Relaxed structures: Fm-3m NaCl(100) on Fm-3m PbTe(100)

5 cells of NaCl(100) on 4 of PbTe(100), with [031] along [011]; the film is strained by +4.9% and +4.9% in the plane and −1.8% along its normal. The learned potential PET-MAD placed the film on the substrate, for up to three pairs of terminations. DFT then relaxed up to 6 Å on each side of the interface, with the rest of the substrate held and the rest of the film rigid, and the same atoms of each slab alone.

The interface (35 Cl, 35 Na, 28 Pb and 28 Te atoms), relaxed in r2SCAN+rVV10:
126
Lattice="9.2034 0 0 0 9.2034 0 0 0 53.76" pbc="T T F"
Te 2.296 2.303 7.231
Te 6.898 2.303 7.231
Te 2.296 6.905 7.231
Te 6.898 6.905 7.231
Pb 4.596 0.011 7.381
Pb 9.198 0.011 7.381
Pb 4.596 4.613 7.381
Pb 9.198 4.613 7.381
Pb 2.304 2.302 10.353
Pb 6.905 2.302 10.353
Pb 2.304 6.903 10.353
Pb 6.905 6.903 10.353
Te 0 4.597 10.453
Te 4.601 4.597 10.453
Te 0 9.199 10.453
Te 4.601 9.199 10.453
Pb 0 0 13.746
Pb 4.602 0 13.746
Te 2.301 2.301 13.746
Te 6.902 2.301 13.746
Pb 0 4.602 13.746
Pb 4.602 4.602 13.746
Te 2.301 6.902 13.746
Te 6.902 6.902 13.746
Te 0 0 17
Te 4.602 0 17
Pb 2.301 2.301 17
Pb 6.902 2.301 17
Te 0 4.602 17
Te 4.602 4.602 17
Pb 2.301 6.902 17
Pb 6.902 6.902 17
Pb 0 0 20.254
Pb 4.602 0 20.254
Te 2.301 2.301 20.254
Te 6.902 2.301 20.254
Pb 0 4.602 20.254
Pb 4.602 4.602 20.254
Te 2.301 6.902 20.254
Te 6.902 6.902 20.254
Te 4.59 4.582 23.537
Te 9.202 4.579 23.524
Te 0 9.186 23.544
Pb 2.299 2.294 23.576
Pb 6.909 2.293 23.612
Pb 2.289 6.882 23.611
Pb 6.896 6.873 23.606
Te 4.596 9.191 23.551
Pb 4.637 0.07 26.602
Pb 9.184 4.544 26.63
Pb 4.543 4.643 26.626
Pb 0.057 9.169 26.609
Te 2.302 2.286 26.727
Te 6.916 2.285 26.727
Te 2.283 6.884 26.737
Te 6.888 6.868 26.675
Na 2.6 2.603 30.046
Cl 9.068 3.703 29.97
Cl 3.675 5.329 30.021
Cl 1.582 9.12 30.043
Na 8.015 0.856 30.139
Cl 5.272 1.607 30.09
Na 6.376 4.539 30.13
Na 0.8 6.428 30.097
Cl 7.245 7.312 30.23
Na 4.464 8.079 30.178
Cl 8.124 0.867 32.847
Na 5.34 1.715 32.83
Cl 2.587 2.655 32.811
Na 9.07 3.602 32.809
Cl 6.31 4.469 32.84
Na 3.55 5.377 32.817
Cl 0.81 6.33 32.829
Na 1.664 9.109 32.815
Na 7.226 7.263 32.884
Cl 4.414 8.147 32.862
Na 8.13 0.812 35.58
Cl 5.369 1.733 35.58
Na 2.608 2.653 35.58
Cl 9.05 3.573 35.58
Na 6.289 4.494 35.58
Cl 3.528 5.414 35.58
Na 0.767 6.335 35.58
Cl 7.21 7.255 35.58
Na 4.449 8.175 35.58
Cl 1.688 9.095 35.58
Cl 8.13 0.812 38.305
Na 5.369 1.733 38.305
Cl 2.608 2.653 38.305
Na 9.05 3.573 38.305
Cl 6.289 4.494 38.305
Na 3.528 5.414 38.305
Cl 0.767 6.335 38.305
Na 7.21 7.255 38.305
Cl 4.449 8.175 38.305
Na 1.688 9.095 38.305
Na 8.13 0.812 41.03
Cl 5.369 1.733 41.03
Na 2.608 2.653 41.03
Cl 9.05 3.573 41.03
Na 6.289 4.494 41.03
Cl 3.528 5.414 41.03
Na 0.767 6.335 41.03
Cl 7.21 7.255 41.03
Na 4.449 8.175 41.03
Cl 1.688 9.095 41.03
Cl 8.128 0.809 43.751
Na 5.384 1.738 43.781
Cl 2.606 2.65 43.751
Na 9.065 3.579 43.781
Cl 6.288 4.491 43.751
Na 3.543 5.42 43.781
Cl 0.766 6.331 43.751
Na 7.225 7.261 43.781
Cl 4.447 8.172 43.751
Na 1.703 9.101 43.781
Na 8.136 0.811 46.44
Na 2.614 2.652 46.44
Na 6.295 4.492 46.44
Na 0.773 6.333 46.44
Na 4.455 8.174 46.44
Cl 5.372 1.728 46.541
Cl 9.053 3.569 46.541
Cl 3.531 5.41 46.541
Cl 7.213 7.25 46.541
Cl 1.691 9.091 46.541

The strained slab of Fm-3m NaCl(100) alone (35 Cl and 35 Na atoms), relaxed in r2SCAN+rVV10:
70
Lattice="9.2034 0 0 0 9.2034 0 0 0 30.24" pbc="T T F"
Cl 5.371 1.728 6.884
Cl 9.052 3.568 6.884
Cl 3.53 5.409 6.884
Cl 7.212 7.25 6.884
Cl 1.69 9.09 6.884
Na 8.134 0.808 6.984
Na 2.612 2.648 6.984
Na 6.293 4.489 6.984
Na 0.771 6.33 6.984
Na 4.453 8.17 6.984
Na 5.371 1.728 9.647
Na 9.052 3.569 9.647
Na 3.53 5.41 9.647
Na 7.212 7.25 9.647
Na 1.69 9.091 9.647
Cl 8.13 0.808 9.676
Cl 2.608 2.649 9.676
Cl 6.289 4.49 9.676
Cl 0.767 6.331 9.676
Cl 4.448 8.171 9.676
Na 8.13 0.81 12.395
Cl 5.369 1.731 12.395
Na 2.608 2.651 12.395
Cl 9.05 3.571 12.395
Na 6.289 4.492 12.395
Cl 3.528 5.412 12.395
Na 0.767 6.332 12.395
Cl 7.209 7.253 12.395
Na 4.448 8.173 12.395
Cl 1.687 9.094 12.395
Cl 8.13 0.81 15.121
Na 5.369 1.731 15.121
Cl 2.608 2.651 15.121
Na 9.05 3.571 15.121
Cl 6.289 4.492 15.121
Na 3.528 5.412 15.121
Cl 0.767 6.332 15.121
Na 7.209 7.253 15.121
Cl 4.448 8.173 15.121
Na 1.687 9.094 15.121
Na 8.13 0.81 17.846
Cl 5.369 1.731 17.846
Na 2.608 2.651 17.846
Cl 9.05 3.571 17.846
Na 6.289 4.492 17.846
Cl 3.528 5.412 17.846
Na 0.767 6.332 17.846
Cl 7.209 7.253 17.846
Na 4.448 8.173 17.846
Cl 1.687 9.094 17.846
Cl 8.128 0.807 20.567
Na 5.383 1.736 20.597
Cl 2.606 2.648 20.567
Na 9.065 3.577 20.597
Cl 6.287 4.489 20.567
Na 3.543 5.418 20.597
Cl 0.765 6.329 20.567
Na 7.224 7.258 20.597
Cl 4.446 8.17 20.567
Na 1.702 9.099 20.597
Na 8.136 0.809 23.256
Na 2.614 2.65 23.256
Na 6.295 4.49 23.256
Na 0.773 6.331 23.256
Na 4.454 8.172 23.256
Cl 5.372 1.726 23.356
Cl 9.053 3.567 23.356
Cl 3.531 5.408 23.356
Cl 7.212 7.248 23.356
Cl 1.69 9.089 23.356
